Relaxed structures from a DFT study of CH3OH adsorbed on Si-terminated tetragonal MoSi2(112)

They can include metastable forms and reference structures, such as a clean host or a free molecule. Learned potentials proposed many of the starting structures, and made any amorphous part.

A slab (CH4Mo24OSi60), relaxed in rev-vdW-DF2 with the first 48 atoms held:
90
Lattice="12.8556 0 0 -3.222 9.6417 0 0 0 25" pbc="T T F"
Si 3.178 3.18 6
Si 9.606 3.18 6
Si -0.039 6.394 6
Si 6.389 6.394 6
Si 3.172 9.608 6
Si 9.6 9.608 6
Si 5.609 2.397 6.673
Si 12.036 2.397 6.673
Si 2.392 5.611 6.673
Si 8.82 5.611 6.673
Si -0.825 8.825 6.673
Si 5.603 8.825 6.673
Mo 1.581 1.583 7.321
Mo 8.009 1.583 7.321
Mo 4.793 4.797 7.321
Mo 11.22 4.797 7.321
Mo 1.576 8.011 7.321
Mo 8.004 8.011 7.321
Si 3.982 0.769 7.968
Si 10.41 0.769 7.968
Si 0.765 3.983 7.968
Si 7.193 3.983 7.968
Si 3.977 7.197 7.968
Si 10.404 7.197 7.968
Si 3.196 3.199 8.641
Si 9.624 3.199 8.641
Si -0.02 6.413 8.641
Si 6.407 6.413 8.641
Si 3.191 9.627 8.641
Si 9.619 9.627 8.641
Mo 5.597 2.385 9.289
Mo 12.024 2.385 9.289
Mo 2.38 5.599 9.289
Mo 8.808 5.599 9.289
Mo -0.836 8.813 9.289
Mo 5.591 8.813 9.289
Si 1.57 1.571 9.937
Si 7.997 1.571 9.937
Si 4.781 4.785 9.937
Si 11.209 4.785 9.937
Si 1.564 7.999 9.937
Si 7.992 7.999 9.937
Si 4 0.787 10.609
Si 10.428 0.787 10.609
Si 0.784 4.001 10.609
Si 7.212 4.001 10.609
Si 3.995 7.215 10.609
Si 10.423 7.215 10.609
Mo 3.189 3.189 11.264
Mo 9.617 3.186 11.259
Mo -0.028 6.404 11.26
Mo 6.398 6.403 11.263
Mo 3.186 9.62 11.275
Mo 9.61 9.616 11.262
Si 5.6 2.417 11.823
Si 8.825 5.62 11.847
Si -0.831 8.83 11.85
Si 12.035 2.403 11.851
Si 2.393 5.615 11.854
Si 5.605 8.824 11.852
Si 1.586 1.567 12.73
Si 8.038 1.573 12.7
Si 4.801 4.78 12.744
Si 11.228 4.782 12.736
Si 1.582 7.994 12.72
Si 8.015 7.995 12.728
Mo 4.021 0.808 13.173
Mo 10.45 0.807 13.17
Mo 0.807 4.023 13.166
Mo 7.239 4.016 13.169
Mo -2.409 7.235 13.176
Mo 4.02 7.234 13.175
Si 3.215 3.146 13.854
Si 9.649 3.149 13.86
Si 0.007 6.364 13.856
Si 6.432 6.353 13.861
Si 3.204 9.555 13.864
Si 9.642 9.581 13.86
Si 5.907 2.235 14.301
Si -0.61 2.308 14.332
Si 2.595 5.517 14.339
Si 9.021 5.516 14.32
Si -0.595 8.729 14.324
Si 5.833 8.717 14.329
H 4.65 1.69 16.307
O 5.506 2.175 16.269
H 4.562 4.034 16.596
H 6.348 3.976 16.773
C 5.41 3.45 16.981
H 5.306 3.238 18.051

A slab (CH4Mo24OSi60), relaxed in rev-vdW-DF2 with the first 48 atoms held:
90
Lattice="12.8556 0 0 -3.222 9.6417 0 0 0 25" pbc="T T F"
Si 3.178 3.18 6
Si 9.606 3.18 6
Si -0.039 6.394 6
Si 6.389 6.394 6
Si 3.172 9.608 6
Si 9.6 9.608 6
Si 5.609 2.397 6.673
Si 12.036 2.397 6.673
Si 2.392 5.611 6.673
Si 8.82 5.611 6.673
Si -0.825 8.825 6.673
Si 5.603 8.825 6.673
Mo 1.581 1.583 7.321
Mo 8.009 1.583 7.321
Mo 4.793 4.797 7.321
Mo 11.22 4.797 7.321
Mo 1.576 8.011 7.321
Mo 8.004 8.011 7.321
Si 3.982 0.769 7.968
Si 10.41 0.769 7.968
Si 0.765 3.983 7.968
Si 7.193 3.983 7.968
Si 3.977 7.197 7.968
Si 10.404 7.197 7.968
Si 3.196 3.199 8.641
Si 9.624 3.199 8.641
Si -0.02 6.413 8.641
Si 6.407 6.413 8.641
Si 3.191 9.627 8.641
Si 9.619 9.627 8.641
Mo 5.597 2.385 9.289
Mo 12.024 2.385 9.289
Mo 2.38 5.599 9.289
Mo 8.808 5.599 9.289
Mo -0.836 8.813 9.289
Mo 5.591 8.813 9.289
Si 1.57 1.571 9.937
Si 7.997 1.571 9.937
Si 4.781 4.785 9.937
Si 11.209 4.785 9.937
Si 1.564 7.999 9.937
Si 7.992 7.999 9.937
Si 4 0.787 10.609
Si 10.428 0.787 10.609
Si 0.784 4.001 10.609
Si 7.212 4.001 10.609
Si 3.995 7.215 10.609
Si 10.423 7.215 10.609
Mo 3.188 3.191 11.26
Mo 9.615 3.189 11.264
Mo -0.029 6.402 11.262
Mo 6.402 6.406 11.275
Mo 3.184 9.617 11.264
Mo 9.612 9.613 11.259
Si 12.042 2.406 11.847
Si 2.386 5.616 11.85
Si 5.594 8.844 11.823
Si 5.609 2.401 11.854
Si 8.822 5.61 11.852
Si -0.826 8.831 11.851
Si 1.589 1.568 12.736
Si 8.018 1.567 12.744
Si 4.798 4.78 12.72
Si 11.231 4.781 12.728
Si 1.58 7.995 12.73
Si 8.033 8.001 12.7
Mo 4.023 0.809 13.166
Mo 10.456 0.802 13.169
Mo 0.807 4.021 13.176
Mo 7.236 4.02 13.175
Mo -2.411 7.235 13.17
Mo 4.016 7.236 13.173
Si 9.648 3.139 13.861
Si 3.224 3.15 13.856
Si 6.421 6.341 13.864
Si 0.003 6.367 13.86
Si 3.209 9.574 13.853
Si 9.644 9.576 13.86
Si -0.618 2.302 14.32
Si 5.812 2.303 14.339
Si 2.622 5.515 14.324
Si 9.049 5.503 14.329
Si -0.616 8.736 14.332
Si 5.901 8.664 14.3
H 4.657 8.106 16.312
O 5.506 8.603 16.269
H 7.754 0.805 16.598
H 9.542 0.779 16.763
C 8.615 0.237 16.978
H 8.521 0.025 18.049

A slab (CH4Mo24OSi60), relaxed in rev-vdW-DF2 with the first 48 atoms held:
90
Lattice="12.8556 0 0 -3.222 9.6417 0 0 0 25" pbc="T T F"
Si 3.178 3.18 6
Si 9.606 3.18 6
Si -0.039 6.394 6
Si 6.389 6.394 6
Si 3.172 9.608 6
Si 9.6 9.608 6
Si 5.609 2.397 6.673
Si 12.036 2.397 6.673
Si 2.392 5.611 6.673
Si 8.82 5.611 6.673
Si -0.825 8.825 6.673
Si 5.603 8.825 6.673
Mo 1.581 1.583 7.321
Mo 8.009 1.583 7.321
Mo 4.793 4.797 7.321
Mo 11.22 4.797 7.321
Mo 1.576 8.011 7.321
Mo 8.004 8.011 7.321
Si 3.982 0.769 7.968
Si 10.41 0.769 7.968
Si 0.765 3.983 7.968
Si 7.193 3.983 7.968
Si 3.977 7.197 7.968
Si 10.404 7.197 7.968
Si 3.196 3.199 8.641
Si 9.624 3.199 8.641
Si -0.02 6.413 8.641
Si 6.407 6.413 8.641
Si 3.191 9.627 8.641
Si 9.619 9.627 8.641
Mo 5.597 2.385 9.289
Mo 12.024 2.385 9.289
Mo 2.38 5.599 9.289
Mo 8.808 5.599 9.289
Mo -0.836 8.813 9.289
Mo 5.591 8.813 9.289
Si 1.57 1.571 9.937
Si 7.997 1.571 9.937
Si 4.781 4.785 9.937
Si 11.209 4.785 9.937
Si 1.564 7.999 9.937
Si 7.992 7.999 9.937
Si 4 0.787 10.609
Si 10.428 0.787 10.609
Si 0.784 4.001 10.609
Si 7.212 4.001 10.609
Si 3.995 7.215 10.609
Si 10.423 7.215 10.609
Mo 3.188 3.19 11.26
Mo 9.615 3.19 11.262
Mo -0.029 6.402 11.262
Mo 6.402 6.406 11.276
Mo 3.184 9.618 11.264
Mo 9.613 9.613 11.259
Si 12.042 2.406 11.846
Si 5.596 8.843 11.816
Si 5.609 2.402 11.855
Si 2.387 5.615 11.851
Si 8.821 5.611 11.853
Si -0.826 8.83 11.852
Si 1.59 1.568 12.735
Si 8.017 1.569 12.739
Si 4.798 4.781 12.724
Si 11.231 4.78 12.728
Si 1.581 7.997 12.732
Si 8.028 8.001 12.712
Mo 4.024 0.809 13.168
Mo 10.453 0.802 13.167
Mo 0.807 4.021 13.176
Mo 7.236 4.019 13.176
Mo -2.411 7.235 13.17
Mo 4.015 7.235 13.169
Si 9.647 3.138 13.862
Si 3.223 3.153 13.856
Si 6.424 6.347 13.868
Si 0.002 6.367 13.86
Si 3.214 9.577 13.854
Si 9.642 9.576 13.86
Si -0.619 2.299 14.319
Si 5.811 2.305 14.343
Si 2.609 5.522 14.326
Si 9.049 5.503 14.33
Si -0.618 8.737 14.333
Si 5.863 8.681 14.29
O 5.766 8.849 16.278
H 9.208 0.149 16.451
H 4.391 7.392 16.722
H 3.762 9.062 16.904
C 4.623 8.402 17.077
H 4.923 8.392 18.131

A slab (CH4Mo24OSi60), relaxed in rev-vdW-DF2 with the first 48 atoms held:
90
Lattice="12.8556 0 0 -3.222 9.6417 0 0 0 25" pbc="T T F"
Si 3.178 3.18 6
Si 9.606 3.18 6
Si -0.039 6.394 6
Si 6.389 6.394 6
Si 3.172 9.608 6
Si 9.6 9.608 6
Si 5.609 2.397 6.673
Si 12.036 2.397 6.673
Si 2.392 5.611 6.673
Si 8.82 5.611 6.673
Si -0.825 8.825 6.673
Si 5.603 8.825 6.673
Mo 1.581 1.583 7.321
Mo 8.009 1.583 7.321
Mo 4.793 4.797 7.321
Mo 11.22 4.797 7.321
Mo 1.576 8.011 7.321
Mo 8.004 8.011 7.321
Si 3.982 0.769 7.968
Si 10.41 0.769 7.968
Si 0.765 3.983 7.968
Si 7.193 3.983 7.968
Si 3.977 7.197 7.968
Si 10.404 7.197 7.968
Si 3.196 3.199 8.641
Si 9.624 3.199 8.641
Si -0.02 6.413 8.641
Si 6.407 6.413 8.641
Si 3.191 9.627 8.641
Si 9.619 9.627 8.641
Mo 5.597 2.385 9.289
Mo 12.024 2.385 9.289
Mo 2.38 5.599 9.289
Mo 8.808 5.599 9.289
Mo -0.836 8.813 9.289
Mo 5.591 8.813 9.289
Si 1.57 1.571 9.937
Si 7.997 1.571 9.937
Si 4.781 4.785 9.937
Si 11.209 4.785 9.937
Si 1.564 7.999 9.937
Si 7.992 7.999 9.937
Si 4 0.787 10.609
Si 10.428 0.787 10.609
Si 0.784 4.001 10.609
Si 7.212 4.001 10.609
Si 3.995 7.215 10.609
Si 10.423 7.215 10.609
Mo 3.19 3.186 11.26
Mo 9.617 3.189 11.268
Mo -0.03 6.404 11.261
Mo 6.4 6.404 11.262
Mo 3.182 9.616 11.261
Mo 9.612 9.619 11.269
Si 12.039 2.408 11.814
Si 2.397 5.62 11.847
Si 5.596 8.829 11.849
Si 5.607 2.402 11.852
Si 8.818 5.616 11.852
Si -0.822 8.826 11.854
Si 1.599 1.576 12.726
Si 8.015 1.569 12.732
Si 4.799 4.782 12.737
Si 11.228 4.788 12.733
Si 1.582 7.996 12.733
Si 8.012 7.997 12.723
Mo 4.021 0.807 13.17
Mo 10.449 0.808 13.172
Mo 0.806 4.018 13.169
Mo 7.237 4.022 13.169
Mo -2.409 7.235 13.173
Mo 4.017 7.235 13.177
Si 3.22 3.155 13.858
Si 9.647 3.154 13.861
Si 0 6.362 13.86
Si 6.434 6.365 13.857
Si 3.214 9.583 13.858
Si 9.633 9.588 13.851
Si -0.638 2.324 14.302
Si 5.814 2.309 14.334
Si 2.573 5.529 14.323
Si 9.022 5.526 14.335
Si -0.62 8.734 14.336
Si 5.831 8.728 14.323
O 11.981 2.144 16.289
H 11.369 1.381 16.398
H 0.826 1.005 16.808
H 0.997 2.795 16.808
C 0.345 1.957 17.076
H 0.08 1.993 18.139

A slab (CH4Mo24OSi60), relaxed in rev-vdW-DF2 with the first 48 atoms held:
90
Lattice="12.8556 0 0 -3.222 9.6417 0 0 0 25" pbc="T T F"
Si 3.178 3.18 6
Si 9.606 3.18 6
Si -0.039 6.394 6
Si 6.389 6.394 6
Si 3.172 9.608 6
Si 9.6 9.608 6
Si 5.609 2.397 6.673
Si 12.036 2.397 6.673
Si 2.392 5.611 6.673
Si 8.82 5.611 6.673
Si -0.825 8.825 6.673
Si 5.603 8.825 6.673
Mo 1.581 1.583 7.321
Mo 8.009 1.583 7.321
Mo 4.793 4.797 7.321
Mo 11.22 4.797 7.321
Mo 1.576 8.011 7.321
Mo 8.004 8.011 7.321
Si 3.982 0.769 7.968
Si 10.41 0.769 7.968
Si 0.765 3.983 7.968
Si 7.193 3.983 7.968
Si 3.977 7.197 7.968
Si 10.404 7.197 7.968
Si 3.196 3.199 8.641
Si 9.624 3.199 8.641
Si -0.02 6.413 8.641
Si 6.407 6.413 8.641
Si 3.191 9.627 8.641
Si 9.619 9.627 8.641
Mo 5.597 2.385 9.289
Mo 12.024 2.385 9.289
Mo 2.38 5.599 9.289
Mo 8.808 5.599 9.289
Mo -0.836 8.813 9.289
Mo 5.591 8.813 9.289
Si 1.57 1.571 9.937
Si 7.997 1.571 9.937
Si 4.781 4.785 9.937
Si 11.209 4.785 9.937
Si 1.564 7.999 9.937
Si 7.992 7.999 9.937
Si 4 0.787 10.609
Si 10.428 0.787 10.609
Si 0.784 4.001 10.609
Si 7.212 4.001 10.609
Si 3.995 7.215 10.609
Si 10.423 7.215 10.609
Mo 3.189 3.192 11.269
Mo 9.616 3.188 11.262
Mo -0.027 6.403 11.268
Mo 6.401 6.4 11.26
Mo 3.181 9.617 11.261
Mo 9.611 9.618 11.262
Si 12.029 2.401 11.849
Si 2.395 5.621 11.813
Si 5.609 8.834 11.847
Si 5.611 2.399 11.854
Si 8.818 5.616 11.852
Si -0.826 8.83 11.852
Si 1.589 1.569 12.723
Si 8.015 1.569 12.734
Si 4.81 4.79 12.727
Si 11.226 4.783 12.732
Si 1.584 8.002 12.733
Si 8.01 7.996 12.737
Mo 4.024 0.807 13.173
Mo 10.45 0.807 13.177
Mo 0.805 4.021 13.172
Mo 7.232 4.021 13.17
Mo -2.407 7.236 13.17
Mo 4.018 7.232 13.169
Si 3.211 3.161 13.852
Si 9.647 3.155 13.858
Si 0.002 6.369 13.861
Si 6.431 6.37 13.858
Si 3.211 9.576 13.859
Si 9.645 9.579 13.857
Si -0.592 2.301 14.323
Si 5.811 2.308 14.337
Si 2.57 5.541 14.301
Si 9.024 5.524 14.334
Si -0.624 8.741 14.335
Si 5.783 8.744 14.324
O 2.339 5.365 16.289
H 1.737 4.596 16.403
H 4.064 4.258 16.798
H 4.197 6.051 16.813
C 3.563 5.196 17.074
H 3.297 5.218 18.137
